Relaxed structures: BaMg2As2O8

In BaMg2As2O8, every Ba atom was replaced by Ca, Sr or Pb. Each began in the structure of BaMg2As2O8, and the atoms and the lattice relaxed within its symmetry.

BaMg2As2O8 (R-3), relaxed in HSE06 (VASP):
{"group": "R-3", "cell": {"a": 5.001, "c": 23.865}, "sites": [["As", "6c", 0, 0, 0.4276], ["Ba", "3a", 0, 0, 0], ["Mg", "6c", 0, 0, 0.1698], ["O", "6c", 0, 0, 0.3577], ["O", "18f", 0.0052, 0.6559, 0.2162]]}

BaMg2As2O8 (R-3), relaxed in PBEsol (Quantum ESPRESSO):
{"group": "R-3", "cell": {"a": 5.035, "c": 23.173}, "sites": [["As", "6c", 0, 0, 0.4252], ["Ba", "3a", 0, 0, 0], ["Mg", "6c", 0, 0, 0.1708], ["O", "6c", 0, 0, 0.3523], ["O", "18f", 0.0006, 0.6535, 0.7822]]}

CaMg2As2O8 (R-3), unstable to distortion according to a learned potential, relaxed in PBEsol (Quantum ESPRESSO):
{"group": "R-3", "cell": {"a": 5.01, "c": 20.845}, "sites": [["As", "6c", 0, 0, 0.4163], ["Ca", "3a", 0, 0, 0], ["Mg", "6c", 0, 0, 0.1755], ["O", "6c", 0, 0, 0.3356], ["O", "18f", 0.0081, 0.3614, 0.7765]]}

CaMg2As2O8 (R-3), unstable to distortion according to a learned potential, relaxed in r2SCAN (VASP):
{"group": "R-3", "cell": {"a": 4.975, "c": 21.027}, "sites": [["As", "6c", 0, 0, 0.4172], ["Ca", "3a", 0, 0, 0], ["Mg", "6c", 0, 0, 0.1741], ["O", "6c", 0, 0, 0.3382], ["O", "18f", 0.0037, 0.6463, 0.7772]]}

SrMg2As2O8 (R-3), relaxed in HSE06 (VASP):
{"group": "R-3", "cell": {"a": 4.984, "c": 22.492}, "sites": [["As", "6c", 0, 0, 0.4227], ["Mg", "6c", 0, 0, 0.1714], ["O", "6c", 0, 0, 0.3489], ["O", "18f", 0.0019, 0.6509, 0.2193], ["Sr", "3a", 0, 0, 0]]}

SrMg2As2O8 (R-3), relaxed in PBEsol (Quantum ESPRESSO):
{"group": "R-3", "cell": {"a": 5.018, "c": 21.754}, "sites": [["As", "6c", 0, 0, 0.4198], ["Mg", "6c", 0, 0, 0.1731], ["O", "6c", 0, 0, 0.3424], ["O", "18f", 0.0045, 0.6505, 0.7788], ["Sr", "3a", 0, 0, 0]]}

PbMg2As2O8 (R-3), unstable to distortion according to a learned potential, relaxed in PBEsol (Quantum ESPRESSO):
{"group": "R-3", "cell": {"a": 5.022, "c": 21.843}, "sites": [["As", "6c", 0, 0, 0.42], ["Mg", "6c", 0, 0, 0.1724], ["O", "6c", 0, 0, 0.3426], ["O", "18f", 0.0023, 0.6509, 0.7792], ["Pb", "3a", 0, 0, 0]]}

PbMg2As2O8 (R-3), unstable to distortion according to a learned potential, relaxed in r2SCAN (VASP):
{"group": "R-3", "cell": {"a": 4.991, "c": 22.075}, "sites": [["As", "6c", 0, 0, 0.4212], ["Mg", "6c", 0, 0, 0.1715], ["O", "6c", 0, 0, 0.3455], ["O", "18f", 0.0016, 0.3503, 0.2199], ["Pb", "3a", 0, 0, 0]]}

PbMg2As2O8 (R-3), held on the lattice of BaMg2As2O8, relaxed in HSE06 (VASP):
{"group": "R-3", "cell": {"a": 5.001, "c": 23.868}, "sites": [["As", "6c", 0, 0, 0.4268], ["Mg", "6c", 0, 0, 0.1697], ["O", "6c", 0, 0, 0.3566], ["O", "18f", 0.0058, 0.656, 0.2165], ["Pb", "3a", 0, 0, 0]]}

PbMg2As2O8 (R-3), held on the lattice of BaMg2As2O8, relaxed in PBEsol (Quantum ESPRESSO):
{"group": "R-3", "cell": {"a": 5.035, "c": 23.173}, "sites": [["As", "6c", 0, 0, 0.4241], ["Mg", "6c", 0, 0, 0.1707], ["O", "6c", 0, 0, 0.3508], ["O", "18f", 0, 0.6529, 0.2183], ["Pb", "3a", 0, 0, 0]]}

PbMg2As2O8 (R-3), held on the lattice of BaMg2As2O8, relaxed in r2SCAN (VASP):
{"group": "R-3", "cell": {"a": 5.006, "c": 23.361}, "sites": [["As", "6c", 0, 0, 0.4252], ["Mg", "6c", 0, 0, 0.1701], ["O", "6c", 0, 0, 0.3532], ["O", "18f", 0.0039, 0.6548, 0.2175], ["Pb", "3a", 0, 0, 0]]}
